Relaxed structures from a DFT study of a Si vacancy near the interface of pseudomorphic Si0.75Ge0.25 on Si(001)

They can include metastable forms and reference structures, such as a clean host or a free molecule. Learned potentials proposed many of the starting structures, and made any amorphous part.

A periodic cell (Ge30Si209, charge -4), relaxed in r2SCAN:
239
Lattice="12.174 0 0 0 12.174 0 0 0 32.9198" pbc="T T T"
Si 7.923 0.584 0.702
Si 11.569 1.842 0.705
Si 3.044 3.018 0.724
Si 6.684 4.272 0.702
Ge 10.348 5.46 0.728
Si 1.834 6.672 0.721
Si 5.476 7.912 0.719
Ge 9.127 9.121 0.726
Ge 0.634 10.296 0.704
Si 4.277 11.551 0.73
Ge 0.02 0.011 2.108
Si 3.668 1.198 2.1
Ge 7.316 2.426 2.103
Si 10.973 3.614 2.127
Si 2.412 4.834 2.076
Si 6.112 6.092 2.071
Si 9.755 7.293 2.139
Si 1.237 8.463 2.127
Si 4.867 9.721 2.107
Si 8.482 10.962 2.11
Si 1.877 0.584 3.491
Si 5.479 1.77 3.487
Si 9.171 3.002 3.506
Si 0.611 4.252 3.479
Ge 4.257 5.471 3.458
Si 7.918 6.686 3.46
Si 11.589 7.87 3.498
Si 3.05 9.112 3.488
Si 6.686 10.325 3.489
Ge 10.318 11.543 3.526
Si 7.312 8.486 4.826
Si 9.726 1.211 4.929
Ge 1.221 2.409 4.892
Ge 4.879 3.598 4.904
Ge 8.538 4.852 4.882
Si 0.013 6.05 4.881
Si 3.622 7.292 4.866
Si 10.988 9.68 4.859
Si 2.48 10.944 4.854
Si 6.098 12.144 4.872
Ge 5.492 7.847 6.238
Ge 9.159 9.04 6.245
Si 4.275 11.573 6.242
Si 7.897 0.59 6.269
Si 11.549 1.795 6.299
Si 3.042 3.015 6.316
Si 6.716 4.217 6.298
Si 10.392 5.435 6.283
Si 1.835 6.646 6.253
Ge 0.641 10.324 6.259
Si 1.231 8.45 7.627
Si 3.669 1.188 7.654
Si 7.311 2.397 7.657
Si 10.971 3.62 7.667
Si 2.445 4.843 7.659
Si 6.089 6.015 7.663
Si 9.751 7.21 7.673
Ge 4.891 9.737 7.65
Ge 8.541 10.916 7.675
Si 0.015 12.163 7.668
Si 1.845 0.585 9.023
Si 5.486 1.813 9.026
Si 9.141 2.994 9.024
Si 0.627 4.229 9.035
Si 4.276 5.397 9.036
Si 7.917 6.614 9.01
Ge 11.6 7.851 9.071
Ge 3.025 9.072 9.063
Si 6.712 10.275 9.076
Si 10.399 11.53 9.055
Si 9.746 1.17 10.39
Si 1.268 2.415 10.385
Si 4.879 3.602 10.438
Si 8.495 4.809 10.377
Si 10.974 9.716 10.448
Si 2.392 10.934 10.405
Ge 6.121 12.145 10.416
Si 0.096 6.012 10.478
Ge 3.68 7.194 10.498
Ge 7.287 8.405 10.48
Si 7.963 0.599 11.806
Ge 11.6 1.765 11.769
Si 3.04 3.01 11.806
Si 6.711 4.238 11.796
Ge 10.331 5.479 11.753
Si 9.146 9.127 11.804
Si 0.636 10.278 11.814
Ge 4.228 11.504 11.806
Si 1.902 6.524 11.947
Si 5.499 7.693 11.962
Si 7.294 2.411 13.134
Si 3.653 1.195 13.161
Ge 10.945 3.632 13.195
Si 9.715 7.314 13.159
Si 1.292 8.446 13.167
Ge 4.891 9.627 13.223
Si 8.53 10.946 13.166
Si 0.031 12.096 13.182
Si 2.646 4.728 13.383
Si 6.017 5.835 13.405
Si 1.859 0.526 14.524
Si 9.058 3.085 14.535
Si 0.66 4.21 14.503
Si 7.906 6.708 14.521
Ge 11.574 7.916 14.527
Si 10.353 11.551 14.523
Ge 5.372 2.126 14.553
Si 3.084 8.926 14.619
Si 6.707 10.415 14.565
Si 4.552 4.655 15.245
Si 6.029 0.126 15.849
Ge 9.701 1.235 15.899
Ge 1.238 2.393 15.924
Si 8.501 4.919 15.921
Ge 0.052 6.038 15.933
Si 3.757 7.016 15.945
Si 7.291 8.548 15.897
Si 10.948 9.762 15.92
Si 2.462 10.859 15.89
Si 3.159 3.293 17.047
Si 6.491 4.423 17.042
Si 4.246 11.629 17.23
Si 7.825 0.659 17.262
Si 11.543 1.842 17.295
Si 10.33 5.482 17.279
Si 1.876 6.727 17.321
Si 5.462 7.957 17.273
Si 9.111 9.157 17.263
Si 0.607 10.372 17.265
Si 3.659 1.385 18.473
Si 7.194 2.58 18.485
Si 12.167 0.024 18.63
Si 10.934 3.672 18.644
Si 2.417 4.874 18.634
Si 6.101 6.134 18.614
Si 9.731 7.329 18.626
Si 1.21 8.556 18.633
Si 4.859 9.806 18.604
Si 8.489 11.001 18.611
Si 1.856 0.702 19.906
Si 5.455 1.89 19.92
Si 9.046 3.09 19.92
Si 0.592 4.289 19.997
Si 4.257 5.518 19.966
Si 7.904 6.732 19.994
Si 11.555 7.945 19.986
Si 3.042 9.183 19.976
Si 6.679 10.386 19.984
Si 10.325 11.597 19.975
Si 6.07 0.062 21.308
Si 9.693 1.266 21.305
Si 1.206 2.462 21.338
Si 4.858 3.69 21.328
Si 8.508 4.897 21.339
Si 3.646 7.342 21.333
Si 7.294 8.56 21.348
Si 10.937 9.774 21.343
Si 2.438 11.035 21.301
Si 12.16 6.118 21.35
Si 7.892 0.642 22.691
Si 11.536 1.856 22.678
Si 3.035 3.076 22.696
Si 6.682 4.286 22.701
Si 10.334 5.501 22.706
Si 1.82 6.732 22.7
Si 5.467 7.944 22.705
Si 9.118 9.163 22.713
Si 0.608 10.401 22.675
Si 4.256 11.612 22.685
Si 1.211 8.566 24.05
Si 12.152 0.033 24.053
Si 3.643 1.25 24.063
Si 7.295 2.461 24.066
Si 10.949 3.674 24.065
Si 2.427 4.899 24.062
Si 6.077 6.112 24.066
Si 9.726 7.328 24.069
Si 4.86 9.777 24.054
Si 8.506 10.991 24.066
Si 1.812 0.635 25.421
Si 5.471 1.845 25.431
Si 9.125 3.059 25.431
Si 0.604 4.281 25.428
Si 4.254 5.498 25.43
Si 7.905 6.713 25.435
Si 11.561 7.94 25.421
Si 3.037 9.16 25.422
Si 6.685 10.37 25.429
Si 10.338 11.589 25.43
Si 6.078 0.017 26.797
Si 9.735 1.235 26.8
Si 1.213 2.455 26.795
Si 4.864 3.669 26.795
Si 8.515 4.881 26.796
Si 12.169 6.108 26.789
Si 3.645 7.327 26.787
Si 7.297 8.54 26.794
Si 10.948 9.758 26.792
Si 2.424 10.981 26.789
Si 7.907 0.617 28.161
Si 11.565 1.84 28.163
Si 3.043 3.054 28.161
Si 6.691 4.266 28.163
Si 10.345 5.485 28.156
Si 1.825 6.71 28.156
Si 5.473 7.921 28.156
Si 9.126 9.142 28.16
Si 0.605 10.36 28.156
Si 4.252 11.577 28.161
Si 0.003 0.009 29.526
Si 3.651 1.228 29.531
Si 7.298 2.437 29.531
Si 10.956 3.662 29.534
Si 2.435 4.881 29.523
Si 6.077 6.09 29.524
Si 9.732 7.307 29.521
Si 1.218 8.533 29.524
Si 4.867 9.743 29.519
Si 8.519 10.965 29.529
Si 1.83 0.607 30.897
Si 5.477 1.824 30.905
Si 9.127 3.039 30.895
Si 0.618 4.263 30.894
Si 4.258 5.478 30.9
Si 7.904 6.694 30.886
Si 11.564 7.905 30.88
Si 3.052 9.124 30.892
Si 6.691 10.348 30.889
Si 10.353 11.572 30.889
Si 8.496 4.861 32.245
Si 7.278 8.51 32.247
Si 10.956 9.73 32.225
Si 2.477 10.956 32.249
Si 9.746 1.214 32.266
Si 1.222 2.433 32.262
Si 4.859 3.647 32.271
Si 0.021 6.091 32.252
Si 3.652 7.3 32.273
Si 6.09 12.165 32.267

A periodic cell (Ge30Si209, charge -3, net moment 1 μB), relaxed in r2SCAN:
239
Lattice="12.174 0 0 0 12.174 0 0 0 32.9198" pbc="T T T"
Si 7.923 0.603 0.702
Si 11.571 1.858 0.704
Si 3.046 3.035 0.721
Si 6.69 4.292 0.704
Ge 10.353 5.482 0.73
Si 1.837 6.686 0.721
Si 5.48 7.928 0.722
Ge 9.13 9.14 0.729
Ge 0.637 10.311 0.703
Si 4.278 11.566 0.729
Ge 0.028 0.031 2.103
Si 3.674 1.221 2.096
Ge 7.328 2.452 2.102
Si 10.985 3.64 2.121
Si 2.423 4.855 2.077
Si 6.125 6.115 2.077
Si 9.769 7.319 2.143
Si 1.246 8.483 2.126
Si 4.875 9.742 2.109
Si 8.489 10.987 2.109
Si 1.881 0.617 3.486
Si 5.487 1.806 3.48
Si 9.185 3.04 3.502
Si 0.621 4.282 3.479
Ge 4.268 5.502 3.46
Si 7.935 6.717 3.467
Si 11.601 7.907 3.506
Si 3.057 9.139 3.489
Si 6.693 10.355 3.489
Ge 10.326 11.578 3.522
Si 7.332 8.523 4.83
Si 2.486 10.98 4.847
Si 6.111 0.014 4.86
Si 9.754 1.259 4.922
Ge 1.236 2.444 4.893
Ge 4.894 3.634 4.903
Ge 8.566 4.888 4.891
Si 0.032 6.085 4.882
Si 3.639 7.325 4.869
Si 11.003 9.729 4.865
Si 7.917 0.652 6.241
Ge 5.511 7.888 6.239
Si 4.282 11.624 6.221
Si 11.57 1.846 6.311
Si 3.055 3.062 6.314
Si 6.734 4.261 6.294
Si 10.424 5.472 6.296
Si 1.85 6.69 6.255
Ge 9.18 9.084 6.253
Ge 0.647 10.395 6.268
Si 3.683 1.232 7.645
Si 7.34 2.445 7.646
Si 1.231 8.511 7.609
Ge 4.906 9.798 7.623
Ge 8.573 10.996 7.642
Si 0.052 0.069 7.705
Si 11.019 3.669 7.699
Si 2.464 4.89 7.665
Si 6.111 6.056 7.666
Si 9.787 7.252 7.681
Si 5.506 1.859 8.995
Si 9.167 3.041 9.022
Si 4.293 5.452 9.037
Si 7.95 6.651 9.007
Ge 3.025 9.154 9.015
Si 6.74 10.366 9.02
Si 1.884 0.701 9.076
Si 0.677 4.29 9.089
Ge 11.637 7.891 9.089
Si 10.411 11.597 9.056
Ge 6.14 0.033 10.398
Si 9.788 1.241 10.409
Si 4.894 3.626 10.412
Si 8.549 4.849 10.391
Ge 3.644 7.285 10.437
Ge 7.329 8.509 10.391
Si 10.974 9.768 10.431
Si 2.398 10.999 10.387
Si 1.396 2.549 10.508
Si 0.187 6.086 10.539
Si 6.716 4.276 11.749
Si 7.982 0.646 11.803
Ge 11.662 1.851 11.784
Ge 10.394 5.516 11.769
Si 5.509 7.844 11.786
Si 9.147 9.155 11.788
Si 0.618 10.357 11.782
Ge 4.237 11.57 11.78
Si 3.176 3.26 11.991
Si 2.014 6.569 12.041
Si 3.655 1.26 13.132
Si 7.368 2.481 13.134
Si 5.793 5.95 13.132
Si 9.614 7.303 13.149
Si 1.221 8.514 13.104
Ge 11.159 3.735 13.245
Ge 4.849 9.673 13.179
Si 8.524 10.966 13.155
Si 0.031 12.153 13.172
Si 3.357 5.177 13.87
Si 1.854 0.602 14.516
Ge 5.498 1.839 14.539
Si 9.181 3.108 14.521
Si 0.979 4.381 14.547
Si 7.719 6.632 14.453
Ge 11.511 7.916 14.495
Si 6.704 10.336 14.533
Si 10.354 11.556 14.51
Si 2.969 9.086 14.563
Si 4.654 3.771 15.689
Si 3.511 7.091 15.682
Ge 9.7 1.223 15.893
Ge 1.208 2.437 15.916
Si 8.431 4.88 15.867
Ge 12.151 6.046 15.93
Si 7.236 8.467 15.858
Si 10.909 9.749 15.902
Si 2.409 10.945 15.884
Si 6.067 12.135 15.902
Si 6.532 4.261 17.127
Si 5.338 7.819 17.115
Si 9.068 9.101 17.232
Si 7.85 0.586 17.277
Si 11.533 1.822 17.292
Si 3.075 3.025 17.27
Si 10.252 5.458 17.255
Si 1.821 6.717 17.277
Si 0.574 10.349 17.253
Si 4.226 11.54 17.253
Si 4.812 9.663 18.549
Si 3.634 1.196 18.627
Si 7.212 2.459 18.554
Si 10.896 3.65 18.625
Si 2.406 4.856 18.609
Si 6.021 6.071 18.553
Si 9.693 7.295 18.613
Si 1.187 8.526 18.627
Si 8.475 10.925 18.613
Si 12.138 12.162 18.631
Si 9.051 3.035 19.949
Si 7.847 6.682 19.944
Si 6.633 10.301 19.943
Si 1.798 0.598 19.982
Si 5.45 1.811 19.981
Si 0.571 4.258 19.968
Si 4.227 5.468 19.968
Si 11.527 7.906 19.973
Si 3.013 9.126 19.979
Si 10.304 11.541 19.977
Si 9.685 1.209 21.32
Si 1.18 2.43 21.334
Si 4.838 3.644 21.337
Si 8.472 4.863 21.32
Si 12.141 6.08 21.337
Si 3.621 7.293 21.337
Si 7.26 8.501 21.329
Si 10.92 9.724 21.345
Si 2.411 10.949 21.346
Si 6.056 12.143 21.321
Si 7.877 0.583 22.694
Si 11.522 1.817 22.687
Si 3.01 3.039 22.699
Si 6.662 4.251 22.702
Si 10.307 5.468 22.688
Si 1.795 6.689 22.701
Si 5.444 7.902 22.705
Si 9.09 9.114 22.699
Si 0.579 10.337 22.703
Si 4.236 11.56 22.705
Si 3.627 1.215 24.065
Si 7.277 2.419 24.058
Si 10.925 3.645 24.057
Si 2.408 4.864 24.066
Si 6.061 6.078 24.069
Si 9.71 7.291 24.063
Si 1.192 8.514 24.069
Si 4.846 9.733 24.068
Si 8.495 10.943 24.067
Si 12.144 12.17 24.059
Si 1.8 0.606 25.426
Si 5.455 1.82 25.43
Si 9.105 3.03 25.425
Si 0.581 4.255 25.426
Si 4.236 5.471 25.432
Si 7.89 6.685 25.433
Si 11.539 7.904 25.429
Si 3.021 9.127 25.432
Si 6.673 10.34 25.435
Si 10.325 11.557 25.43
Si 9.723 1.212 26.797
Si 1.2 2.434 26.794
Si 4.854 3.648 26.796
Si 8.503 4.857 26.794
Si 12.155 6.081 26.796
Si 3.636 7.302 26.794
Si 7.291 8.515 26.797
Si 10.941 9.733 26.795
Si 2.418 10.957 26.794
Si 6.069 12.17 26.797
Si 7.897 0.605 28.162
Si 11.553 1.825 28.162
Si 3.031 3.042 28.16
Si 6.679 4.253 28.164
Si 10.331 5.468 28.16
Si 1.813 6.694 28.159
Si 5.466 7.906 28.159
Si 9.118 9.128 28.163
Si 0.597 10.345 28.159
Si 4.245 11.564 28.164
Si -0.001 0 29.525
Si 3.646 1.221 29.531
Si 7.294 2.43 29.532
Si 10.95 3.651 29.534
Si 2.431 4.872 29.525
Si 6.075 6.082 29.527
Si 9.728 7.298 29.522
Si 1.216 8.523 29.526
Si 4.867 9.735 29.521
Si 8.516 10.958 29.53
Si 1.825 0.608 30.896
Si 5.472 1.827 30.905
Si 9.122 3.04 30.897
Si 0.612 4.263 30.893
Si 4.254 5.479 30.901
Si 7.901 6.697 30.887
Si 11.561 7.907 30.88
Si 3.051 9.124 30.892
Si 6.689 10.35 30.892
Si 10.349 11.573 30.889
Si 8.502 4.871 32.247
Si 10.959 9.737 32.227
Si 2.479 10.962 32.248
Si 6.092 -0.001 32.267
Si 9.747 1.22 32.267
Si 1.224 2.439 32.261
Si 4.863 3.656 32.272
Si 0.024 6.099 32.252
Si 3.656 7.306 32.275
Si 7.282 8.518 32.251

A periodic cell (Ge30Si209, charge -3, net moment 1 μB), relaxed in r2SCAN:
239
Lattice="12.174 0 0 0 12.174 0 0 0 32.9198" pbc="T T T"
Si 7.911 0.611 0.699
Si 11.559 1.868 0.704
Si 3.034 3.046 0.721
Si 6.675 4.299 0.7
Ge 10.34 5.491 0.728
Si 1.825 6.699 0.722
Si 5.465 7.94 0.719
Ge 9.116 9.149 0.726
Ge 0.623 10.323 0.704
Si 4.262 11.579 0.728
Ge 0.004 0.042 2.108
Si 3.65 1.232 2.098
Ge 7.304 2.458 2.098
Si 10.964 3.649 2.122
Si 2.402 4.865 2.077
Si 6.1 6.123 2.07
Si 9.745 7.327 2.14
Si 1.225 8.497 2.128
Si 4.848 9.755 2.105
Si 8.465 10.994 2.107
Si 1.852 0.637 3.493
Si 5.459 1.821 3.48
Si 9.155 3.054 3.495
Si 0.596 4.299 3.481
Ge 4.241 5.521 3.459
Si 7.902 6.733 3.457
Si 11.574 7.921 3.502
Si 3.03 9.164 3.492
Si 6.66 10.378 3.484
Ge 10.295 11.592 3.523
Si 7.284 8.541 4.813
Si 6.074 0.032 4.867
Si 9.706 1.272 4.92
Ge 1.195 2.463 4.901
Ge 4.859 3.651 4.901
Ge 8.522 4.902 4.877
Si 12.172 6.102 4.882
Si 3.603 7.345 4.866
Si 10.968 9.74 4.863
Si 2.456 11.006 4.857
Ge 5.468 7.917 6.236
Ge 9.121 9.111 6.228
Si 4.249 11.655 6.241
Si 7.869 0.682 6.254
Si 11.512 1.863 6.308
Si 3.019 3.085 6.315
Si 6.694 4.287 6.293
Si 10.372 5.493 6.278
Si 1.813 6.718 6.256
Ge 0.611 10.412 6.268
Si 9.708 7.277 7.642
Si 1.203 8.537 7.62
Ge 4.868 9.82 7.635
Ge 8.526 11.014 7.635
Si 12.168 0.083 7.696
Si 3.647 1.273 7.667
Si 7.281 2.481 7.664
Si 10.927 3.685 7.684
Si 2.418 4.913 7.658
Si 6.063 6.084 7.66
Si 5.456 1.921 9.044
Si 0.596 4.296 9.029
Si 4.245 5.488 9.035
Si 7.893 6.682 9.004
Ge 11.539 7.948 9.024
Ge 2.999 9.179 9.049
Si 6.703 10.398 9.029
Si 1.83 0.705 9.056
Si 9.084 3.088 9.06
Si 10.355 11.619 9.054
Ge 6.104 0.072 10.405
Si 9.709 1.254 10.406
Si 8.413 4.899 10.44
Si 0.007 6.103 10.398
Ge 7.305 8.54 10.392
Si 10.941 9.799 10.43
Si 2.375 11.04 10.41
Si 1.27 2.542 10.451
Si 4.839 3.713 10.472
Ge 3.648 7.304 10.468
Si 7.92 0.69 11.831
Ge 11.581 1.826 11.771
Ge 10.305 5.532 11.752
Si 1.776 6.673 11.823
Si 5.518 7.907 11.832
Si 9.129 9.19 11.798
Si 0.6 10.367 11.784
Ge 4.214 11.65 11.806
Si 3.028 3.226 11.914
Si 6.592 4.406 11.899
Si 1.259 8.545 13.118
Si 3.594 1.324 13.186
Si 7.263 2.532 13.165
Ge 10.934 3.677 13.195
Si 9.703 7.36 13.157
Ge 4.854 9.747 13.186
Si 8.508 11.006 13.17
Si 0.011 12.152 13.176
Si 2.527 5.087 13.388
Si 5.892 6.197 13.391
Si 1.859 0.496 14.533
Si 0.649 4.251 14.507
Si 7.891 6.747 14.511
Ge 11.585 7.922 14.508
Si 3.122 8.798 14.533
Si 10.353 11.556 14.524
Ge 5.401 2.03 14.593
Si 9.067 3.099 14.552
Si 6.703 10.403 14.56
Si 3.95 6.404 15.256
Si 2.496 10.761 15.833
Si 6.05 0.067 15.907
Ge 9.714 1.229 15.905
Ge 1.256 2.387 15.906
Si 8.48 4.918 15.911
Ge 0.029 6.033 15.949
Si 7.307 8.542 15.914
Si 10.964 9.751 15.911
Si 4.76 4.002 15.96
Si 5.406 7.705 17.04
Si 2.068 6.572 17.076
Si 0.659 10.29 17.236
Si 4.258 11.482 17.232
Si 7.876 0.585 17.292
Si 11.577 1.802 17.295
Si 3.1 3.025 17.304
Si 6.679 4.26 17.29
Si 10.316 5.449 17.282
Si 9.144 9.119 17.261
Si 1.318 8.395 18.496
Si 4.876 9.579 18.487
Si 3.666 1.149 18.605
Si 7.304 2.423 18.631
Si 10.954 3.629 18.643
Si 2.429 4.839 18.634
Si 6.117 6.098 18.622
Si 9.752 7.288 18.629
Si 8.521 10.925 18.627
Si 0.026 12.12 18.609
Si 11.64 7.865 19.916
Si 3.069 9.076 19.922
Si 6.669 10.261 19.921
Si 1.84 0.572 19.978
Si 5.481 1.78 19.978
Si 9.133 3.009 19.997
Si 0.614 4.237 19.997
Si 4.28 5.45 19.969
Si 7.93 6.681 19.998
Si 10.364 11.527 19.973
Si 9.755 1.177 21.344
Si 1.224 2.401 21.342
Si 4.877 3.621 21.334
Si 0.009 6.066 21.344
Si 3.666 7.274 21.329
Si 7.315 8.499 21.348
Si 10.997 9.687 21.305
Si 2.456 10.901 21.309
Si 6.09 12.106 21.306
Si 8.533 4.846 21.351
Si 7.916 0.558 22.683
Si 11.576 1.796 22.71
Si 3.051 3.019 22.701
Si 6.702 4.229 22.703
Si 10.359 5.458 22.709
Si 1.84 6.676 22.701
Si 5.485 7.887 22.703
Si 9.159 9.104 22.687
Si 0.629 10.315 22.687
Si 4.269 11.528 22.687
Si 3.661 1.187 24.055
Si 7.312 2.394 24.052
Si 10.968 3.629 24.069
Si 2.442 4.847 24.065
Si 6.092 6.06 24.066
Si 9.746 7.283 24.069
Si 1.227 8.499 24.067
Si 4.879 9.714 24.066
Si 8.543 10.926 24.061
Si 0.015 12.141 24.062
Si 1.836 0.59 25.427
Si 5.485 1.801 25.423
Si 9.135 3.018 25.423
Si 0.617 4.245 25.433
Si 4.266 5.459 25.431
Si 7.918 6.677 25.43
Si 11.572 7.898 25.432
Si 3.051 9.116 25.431
Si 6.709 10.326 25.425
Si 10.361 11.547 25.431
Si 9.749 1.202 26.796
Si 1.226 2.42 26.794
Si 4.876 3.631 26.789
Si 8.523 4.846 26.791
Si 0.004 6.072 26.798
Si 3.656 7.289 26.793
Si 7.31 8.504 26.796
Si 10.963 9.724 26.799
Si 2.443 10.943 26.796
Si 6.095 12.154 26.791
Si 7.916 0.6 28.158
Si 11.572 1.822 28.162
Si 3.051 3.036 28.16
Si 6.695 4.247 28.159
Si 10.347 5.464 28.158
Si 1.829 6.691 28.161
Si 5.481 7.902 28.157
Si 9.133 9.124 28.163
Si 0.615 10.342 28.161
Si 4.266 11.558 28.162
Si 3.656 1.214 29.529
Si 7.302 2.425 29.528
Si 10.959 3.647 29.533
Si 2.439 4.866 29.524
Si 6.081 6.076 29.523
Si 9.734 7.293 29.521
Si 1.222 8.52 29.527
Si 4.873 9.729 29.521
Si 8.523 10.954 29.529
Si 0.007 12.171 29.526
Si 1.829 0.612 30.895
Si 5.475 1.829 30.902
Si 9.125 3.042 30.894
Si 0.615 4.267 30.893
Si 4.256 5.482 30.9
Si 7.901 6.698 30.885
Si 11.562 7.91 30.88
Si 3.052 9.129 30.893
Si 6.691 10.352 30.891
Si 10.351 11.576 30.888
Si 8.494 4.871 32.245
Si 7.273 8.519 32.249
Si 10.95 9.74 32.227
Si 2.47 10.966 32.248
Si 6.084 0.001 32.266
Si 9.741 1.223 32.266
Si 1.218 2.442 32.26
Si 4.855 3.657 32.269
Si 0.018 6.102 32.252
Si 3.647 7.309 32.274

A periodic cell (Ge30Si209, charge -3, net moment 1 μB), relaxed in r2SCAN:
239
Lattice="12.174 0 0 0 12.174 0 0 0 32.9198" pbc="T T T"
Si 7.907 0.593 0.698
Si 11.554 1.846 0.706
Si 3.028 3.026 0.724
Si 6.672 4.28 0.7
Ge 10.334 5.464 0.729
Si 1.819 6.675 0.722
Si 5.462 7.919 0.715
Ge 9.114 9.128 0.723
Ge 0.621 10.301 0.703
Si 4.26 11.56 0.727
Ge 12.169 0.013 2.107
Si 3.641 1.206 2.1
Ge 7.293 2.434 2.099
Si 10.949 3.617 2.128
Si 2.387 4.84 2.081
Si 6.089 6.099 2.069
Si 9.733 7.298 2.135
Si 1.211 8.466 2.125
Si 4.841 9.729 2.1
Si 8.457 10.968 2.102
Si 1.843 0.601 3.492
Si 5.451 1.788 3.483
Si 9.141 3.011 3.507
Si 0.579 4.263 3.486
Ge 4.231 5.486 3.458
Si 7.892 6.699 3.456
Si 11.558 7.879 3.5
Si 3.022 9.121 3.482
Si 6.654 10.34 3.479
Ge 10.287 11.551 3.521
Si 7.27 8.501 4.815
Si 2.442 10.955 4.843
Si 9.689 1.215 4.929
Ge 1.173 2.421 4.903
Ge 4.843 3.614 4.903
Ge 8.504 4.865 4.878
Si 12.146 6.062 4.891
Si 3.589 7.306 4.866
Si 10.94 9.688 4.859
Si 6.067 12.162 4.861
Ge 5.457 7.865 6.236
Ge 9.1 9.056 6.244
Ge 0.592 10.349 6.242
Si 4.239 11.595 6.219
Si 7.859 0.6 6.27
Si 11.49 1.815 6.314
Si 2.999 3.037 6.313
Si 6.68 4.239 6.292
Si 10.343 5.453 6.294
Si 1.796 6.668 6.252
Si 3.63 1.202 7.634
Si 7.281 2.418 7.643
Si 1.176 8.484 7.61
Ge 4.857 9.77 7.629
Si 12.138 0.002 7.668
Si 10.897 3.641 7.693
Si 2.399 4.866 7.66
Si 6.046 6.033 7.665
Si 9.665 7.226 7.677
Ge 8.483 10.922 7.687
Si 1.803 0.614 9.004
Si 5.455 1.831 8.986
Si 0.569 4.258 9.03
Si 4.231 5.425 9.033
Ge 11.517 7.899 9.027
Ge 2.979 9.13 9.019
Si 9.053 3.042 9.073
Si 7.846 6.615 9.058
Si 6.655 10.268 9.1
Si 10.343 11.546 9.058
Ge 6.099 0.009 10.39
Si 9.712 1.2 10.386
Si 1.237 2.442 10.371
Si 4.877 3.61 10.401
Si 12.132 6.063 10.42
Ge 3.626 7.27 10.44
Si 2.352 10.975 10.392
Si 8.332 4.817 10.49
Ge 7.173 8.383 10.544
Si 10.898 9.726 10.453
Si 3.034 3.076 11.747
Si 7.942 0.615 11.799
Ge 11.579 1.801 11.755
Ge 10.24 5.499 11.766
Si 1.77 6.642 11.792
Si 9.07 9.102 11.825
Si 0.578 10.32 11.787
Ge 4.203 11.582 11.775
Si 6.487 4.351 11.963
Si 5.348 7.643 12.059
Si 3.64 1.272 13.14
Si 7.343 2.471 13.096
Si 2.752 4.973 13.121
Si 1.204 8.496 13.136
Ge 11.046 3.698 13.187
Si 9.512 7.264 13.212
Ge 4.842 9.697 13.174
Si 8.512 10.954 13.163
Si 0.016 12.139 13.164
Si 5.163 5.795 13.861
Si 0.842 4.336 14.445
Si 1.853 0.598 14.5
Ge 5.524 1.856 14.527
Si 9.135 3.107 14.517
Ge 11.474 7.914 14.494
Si 10.355 11.558 14.51
Si 7.601 6.606 14.551
Si 3.006 9.103 14.572
Si 6.711 10.338 14.552
Si 5.021 3.902 15.676
Si 3.868 7.219 15.688
Ge 9.755 1.25 15.884
Ge 1.306 2.48 15.869
Si 8.552 4.923 15.9
Ge 0.103 6.085 15.889
Si 7.336 8.513 15.909
Si 10.964 9.773 15.909
Si 2.448 10.965 15.883
Si 6.111 12.16 15.903
Si 3.223 3.171 17.136
Si 6.74 4.276 17.244
Si 10.396 5.482 17.249
Si 2.025 6.726 17.16
Si 5.487 7.959 17.24
Si 7.915 0.613 17.279
Si 11.619 1.866 17.263
Si 9.155 9.148 17.262
Si 0.636 10.374 17.252
Si 4.279 11.58 17.25
Si 3.72 1.3 18.544
Si 0.04 0.031 18.614
Si 7.334 2.459 18.621
Si 10.995 3.674 18.627
Si 2.513 4.904 18.571
Si 6.126 6.12 18.591
Si 9.792 7.317 18.607
Si 1.306 8.521 18.557
Si 4.897 9.765 18.625
Si 8.552 10.97 18.631
Si 1.89 0.666 19.933
Si 0.675 4.291 19.946
Si 11.639 7.926 19.939
Si 5.513 1.847 19.977
Si 9.165 3.058 19.981
Si 4.312 5.506 19.968
Si 7.951 6.716 19.964
Si 3.076 9.159 19.978
Si 6.723 10.368 19.987
Si 10.387 11.59 19.978
Si 6.118 0.021 21.345
Si 9.772 1.235 21.346
Si 1.26 2.464 21.322
Si 4.902 3.676 21.336
Si 8.553 4.889 21.334
Si 0.048 6.105 21.321
Si 3.686 7.325 21.335
Si 7.34 8.535 21.338
Si 11.007 9.748 21.317
Si 2.473 11.001 21.317
Si 7.944 0.625 22.707
Si 11.605 1.848 22.694
Si 3.077 3.064 22.7
Si 6.728 4.276 22.702
Si 10.388 5.495 22.687
Si 1.861 6.714 22.699
Si 5.511 7.928 22.702
Si 9.174 9.144 22.689
Si 0.647 10.378 22.686
Si 4.29 11.585 22.702
Si 0.026 0.018 24.061
Si 3.675 1.234 24.066
Si 7.33 2.448 24.069
Si 10.985 3.669 24.06
Si 2.458 4.885 24.066
Si 6.111 6.098 24.067
Si 9.77 7.316 24.058
Si 1.245 8.544 24.055
Si 4.894 9.752 24.064
Si 8.552 10.965 24.061
Si 1.849 0.622 25.43
Si 5.501 1.835 25.431
Si 9.157 3.054 25.428
Si 0.632 4.274 25.431
Si 4.283 5.487 25.431
Si 7.941 6.704 25.426
Si 11.591 7.928 25.424
Si 3.067 9.143 25.428
Si 6.721 10.355 25.427
Si 10.373 11.579 25.428
Si 6.102 0.003 26.793
Si 9.755 1.226 26.796
Si 1.232 2.445 26.796
Si 4.884 3.657 26.795
Si 8.536 4.874 26.794
Si 0.015 6.098 26.794
Si 3.666 7.312 26.792
Si 7.323 8.526 26.792
Si 10.973 9.748 26.793
Si 2.45 10.965 26.794
Si 7.924 0.613 28.159
Si 11.579 1.834 28.163
Si 3.057 3.049 28.162
Si 6.707 4.262 28.161
Si 10.36 5.481 28.158
Si 1.84 6.703 28.16
Si 5.493 7.913 28.154
Si 9.144 9.137 28.159
Si 0.623 10.354 28.159
Si 4.273 11.57 28.162
Si 0.009 0.003 29.525
Si 3.656 1.22 29.53
Si 7.303 2.431 29.529
Si 10.96 3.655 29.533
Si 2.44 4.873 29.525
Si 6.084 6.083 29.524
Si 9.738 7.302 29.521
Si 1.225 8.525 29.526
Si 4.877 9.735 29.519
Si 8.526 10.96 29.527
Si 1.83 0.608 30.896
Si 5.476 1.826 30.903
Si 9.127 3.039 30.893
Si 0.617 4.262 30.894
Si 4.258 5.478 30.9
Si 7.906 6.695 30.884
Si 11.566 7.905 30.881
Si 3.055 9.124 30.891
Si 6.694 10.349 30.889
Si 10.354 11.572 30.887
Si 8.488 4.861 32.244
Si 7.27 8.51 32.246
Si 10.948 9.73 32.225
Si 2.467 10.955 32.248
Si 9.736 1.214 32.265
Si 1.212 2.432 32.263
Si 4.85 3.648 32.271
Si 0.011 6.089 32.253
Si 3.642 7.298 32.273
Si 6.08 12.166 32.264
